Relaxed surfaces of Y5N4F2 (P-3m1)

Miller indices refer to the conventional cell with roughly a = 3.5 Å, c = 14.8 Å. A slab's termination, or an adsorbate's site, needn't be the most stable one. Unless it was free, the lattice is the bulk crystal's, which may come from another functional.

A (0001) slab (2 F, 4 N and 5 Y atoms), relaxed in r2SCAN+rVV10:
11
Lattice="3.4946 0 0 -1.7473 3.0264 0 0 0 28.603" pbc="T T F"
F 0 2.018 7.607
Y 1.747 1.009 8.808
N 0 0 9.981
Y 0 2.018 11.575
N 1.747 1.009 12.869
Y 0 0 14.301
N 0 2.018 15.734
Y 1.747 1.009 17.028
N 0 0 18.622
Y 0 2.018 19.795
F 1.747 1.009 20.996

A (01-13) slab (10 F, 20 N and 25 Y atoms), relaxed in r2SCAN+rVV10:
55
Lattice="3.4946 0 0 -1.7473 17.3593 0 0 0 27.2585" pbc="T T F"
F 1.747 7.85 7.039
Y 0 9.044 7.858
N 1.747 10.535 8.259
Y 0 12.459 8.388
N 1.747 14.006 8.546
Y 0 15.778 8.68
N 0 0.117 8.752
Y 1.747 1.73 8.841
N 0 3.6 8.869
Y 1.747 5.056 8.908
F 0 6.731 8.948
F 0 8.98 10.095
Y 1.747 10.531 10.539
N 0 12.074 10.763
Y 1.747 13.957 10.924
N 0 15.615 11.005
N 1.747 1.736 11.154
N 1.747 5.27 11.209
Y 1.747 17.33 11.15
Y 0 3.377 11.303
Y 0 6.791 11.456
F 1.747 8.354 11.756
F 1.747 10.63 12.851
Y 0 12.146 13.168
N 1.747 13.673 13.438
Y 0 15.527 13.447
Y 1.747 1.583 13.629
N 1.747 17.194 13.571
N 0 3.331 13.687
Y 1.747 4.998 13.812
N 0 6.852 13.82
Y 1.747 8.379 14.091
F 0 9.896 14.407
F 0 12.171 15.502
Y 1.747 13.734 15.802
N 0 15.255 16.049
Y 1.747 17.148 15.955
N 1.747 1.43 16.104
Y 0 3.195 16.108
N 1.747 4.91 16.253
Y 0 6.568 16.335
N 1.747 8.451 16.495
Y 0 9.994 16.719
F 1.747 11.545 17.163
F 1.747 13.794 18.31
Y 1.747 1.435 18.418
Y 0 15.469 18.351
N 1.747 16.925 18.39
N 0 3.049 18.506
Y 1.747 4.747 18.578
N 0 6.519 18.712
Y 1.747 8.066 18.87
N 0 9.99 18.999
Y 1.747 11.481 19.4
F 0 12.675 20.22

A (01-12) slab (8 F, 16 N and 20 Y atoms), relaxed in r2SCAN+rVV10:
44
Lattice="3.4946 0 0 0 15.9859 0 0 0 28.0032" pbc="T T F"
F 1.747 8.508 7.26
Y 0 9.74 7.894
N 1.747 11.017 8.744
Y 0 12.794 9.164
N 1.747 14.295 9.612
Y 0 0.015 9.985
F 0 8.833 9.998
N 1.747 1.683 10.34
Y 0 3.269 10.679
Y 1.747 10.417 10.912
N 1.747 5.112 11.036
Y 0 6.553 11.305
N 0 11.923 11.454
F 1.747 8.133 11.811
Y 1.747 13.796 11.889
N 0 15.425 12.254
Y 1.747 1.133 12.654
N 0 2.873 12.964
F 1.747 10.18 13.261
Y 1.747 4.471 13.373
N 0 6.352 13.667
Y 0 11.61 13.837
Y 1.747 7.814 14.166
N 1.747 13.072 14.336
Y 0 14.952 14.63
F 0 9.244 14.742
N 1.747 0.565 15.039
Y 0 2.304 15.349
N 1.747 3.998 15.75
Y 0 5.628 16.115
F 0 11.29 16.193
N 1.747 7.501 16.55
Y 1.747 12.871 16.698
N 0 14.311 16.967
Y 0 9.007 17.091
Y 1.747 0.168 17.325
N 0 1.754 17.663
Y 1.747 3.422 18.018
F 1.747 10.591 18.005
N 0 5.128 18.391
Y 1.747 6.63 18.84
N 0 8.406 19.259
Y 1.747 9.683 20.109
F 0 10.916 20.743

A (01-11) slab (8 F, 16 N and 20 Y atoms), relaxed in r2SCAN+rVV10:
44
Lattice="3.4946 0 0 -1.7473 15.1021 0 0 0 31.4125" pbc="T T F"
F 1.747 9.126 7.182
Y 0 10.115 8.151
N 1.747 11.279 9.138
Y 0 12.918 9.941
F 0 9.023 10.147
N 1.747 14.269 10.699
Y 1.747 10.287 11.16
Y 1.747 0.728 11.438
N 0 11.575 12.033
N 0 2.275 12.138
Y 1.747 3.748 12.797
Y 1.747 13.253 12.833
F 1.747 9.148 13.192
N 0 5.449 13.533
N 0 14.776 13.53
Y 1.747 6.81 14.094
Y 0 1.237 14.273
Y 0 10.626 14.251
F 0 8.22 14.845
N 1.747 2.878 14.947
N 1.747 11.953 15.028
Y 0 4.353 15.684
Y 0 13.781 15.728
N 1.747 6.181 16.384
N 0 0.154 16.465
F 0 9.915 16.567
Y 1.747 1.796 17.14
Y 0 7.509 17.162
Y 1.747 11.324 17.319
N 0 3.358 17.882
N 0 12.685 17.88
F 1.747 8.986 18.221
Y 1.747 4.882 18.58
Y 1.747 14.386 18.616
N 1.747 0.757 19.274
N 0 6.56 19.379
Y 0 2.305 19.974
Y 1.747 7.848 20.253
N 1.747 3.866 20.714
F 0 9.112 21.265
Y 0 5.217 21.472
N 1.747 6.855 22.275
Y 0 8.019 23.261
F 1.747 9.008 24.23

A (01-11) slab (12 F, 24 N and 30 Y atoms), relaxed in r2SCAN+rVV10:
66
Lattice="3.4946 0 0 -1.7473 15.1021 0 0 0 37.3426" pbc="T T F"
F 1.747 9.131 7.202
Y 0 10.142 8.141
N 1.747 11.298 9.14
Y 0 12.94 9.947
F 0 9.049 10.146
N 1.747 14.271 10.718
Y 1.747 10.306 11.156
Y 1.747 0.723 11.474
N 0 11.591 12.025
N 0 2.258 12.163
Y 1.747 3.717 12.808
Y 1.747 13.267 12.869
F 1.747 9.179 13.187
N 0 5.423 13.508
N 0 14.78 13.565
Y 1.747 6.781 14.042
Y 0 10.656 14.237
Y 0 1.224 14.328
F 0 8.211 14.803
N 1.747 2.87 14.97
N 1.747 12 15.017
Y 0 4.329 15.694
Y 0 13.797 15.783
N 1.747 6.117 16.292
N 0 0.205 16.514
F 0 9.975 16.507
Y 0 7.452 17.05
Y 1.747 1.813 17.224
Y 1.747 11.296 17.279
F 1.747 8.77 17.834
N 0 3.448 17.907
N 0 12.651 18.061
Y 1.747 4.94 18.638
Y 1.747 14.407 18.704
N 0 6.696 19.282
N 1.747 0.797 19.435
F 1.747 10.578 19.508
Y 0 2.433 20.119
Y 1.747 8.051 20.064
Y 0 11.895 20.292
N 1.747 4.041 20.828
F 0 9.373 20.835
N 1.747 13.23 21.05
Y 0 5.55 21.56
Y 0 15.018 21.648
N 1.747 7.347 22.326
N 0 1.375 22.373
F 0 11.137 22.539
Y 1.747 3.022 23.015
Y 0 8.692 23.105
Y 1.747 12.566 23.301
N 0 4.567 23.777
N 0 13.924 23.834
F 1.747 10.168 24.156
Y 0 0.528 24.534
Y 1.747 6.08 24.473
N 1.747 1.988 25.18
N 0 7.756 25.318
Y 0 3.522 25.869
Y 1.747 9.042 26.187
N 1.747 5.076 26.624
F 0 10.299 27.197
Y 0 6.408 27.395
N 1.747 8.049 28.202
Y 0 9.206 29.201
F 1.747 10.216 30.141

A (01-14) slab (10 F, 20 N and 25 Y atoms), relaxed in r2SCAN+rVV10 with the first 11 atoms held:
55
Lattice="3.4946 0 0 0 19.117 0 0 0 25.4628" pbc="T T F"
N 0 7.181 12.335
Y 1.747 8.718 12.38
F 0 10.258 12.423
N 0 3.667 12.602
Y 1.747 5.297 12.572
Y 1.747 1.916 12.731
N 0 0.165 12.861
Y 1.747 17.653 12.89
F 0 12.691 13.04
Y 1.747 14.232 13.083
N 0 15.769 13.128
F 0 6.326 7.645
Y 1.747 4.759 7.715
N 0 3.287 7.806
F 0 9.194 7.79
Y 1.747 1.465 7.958
N 0 18.957 8.05
Y 1.747 17.262 8.177
Y 1.747 13.922 8.348
N 0 15.481 8.279
Y 1.747 10.475 8.367
N 0 12.012 8.526
F 1.747 8.369 9.855
N 1.747 5.232 9.963
Y 0 6.777 9.969
Y 0 3.386 10.241
N 1.747 1.745 10.264
Y 0 0.007 10.435
N 1.747 17.405 10.498
F 1.747 10.743 10.618
Y 0 15.747 10.638
Y 0 12.312 10.763
N 1.747 13.876 10.757
N 1.747 9.074 14.706
Y 0 10.638 14.7
Y 0 7.203 14.825
F 1.747 12.207 14.845
Y 0 3.826 15.027
N 1.747 5.545 14.965
Y 0 0.447 15.222
N 1.747 2.088 15.198
Y 0 16.172 15.494
N 1.747 17.717 15.5
F 1.747 14.581 15.608
N 0 10.938 16.937
Y 1.747 9.028 17.115
Y 1.747 12.474 17.096
N 0 7.469 17.183
Y 1.747 5.688 17.286
N 0 3.993 17.412
Y 1.747 2.368 17.505
N 0 0.546 17.657
F 0 13.756 17.672
Y 1.747 18.19 17.748
F 0 16.624 17.818
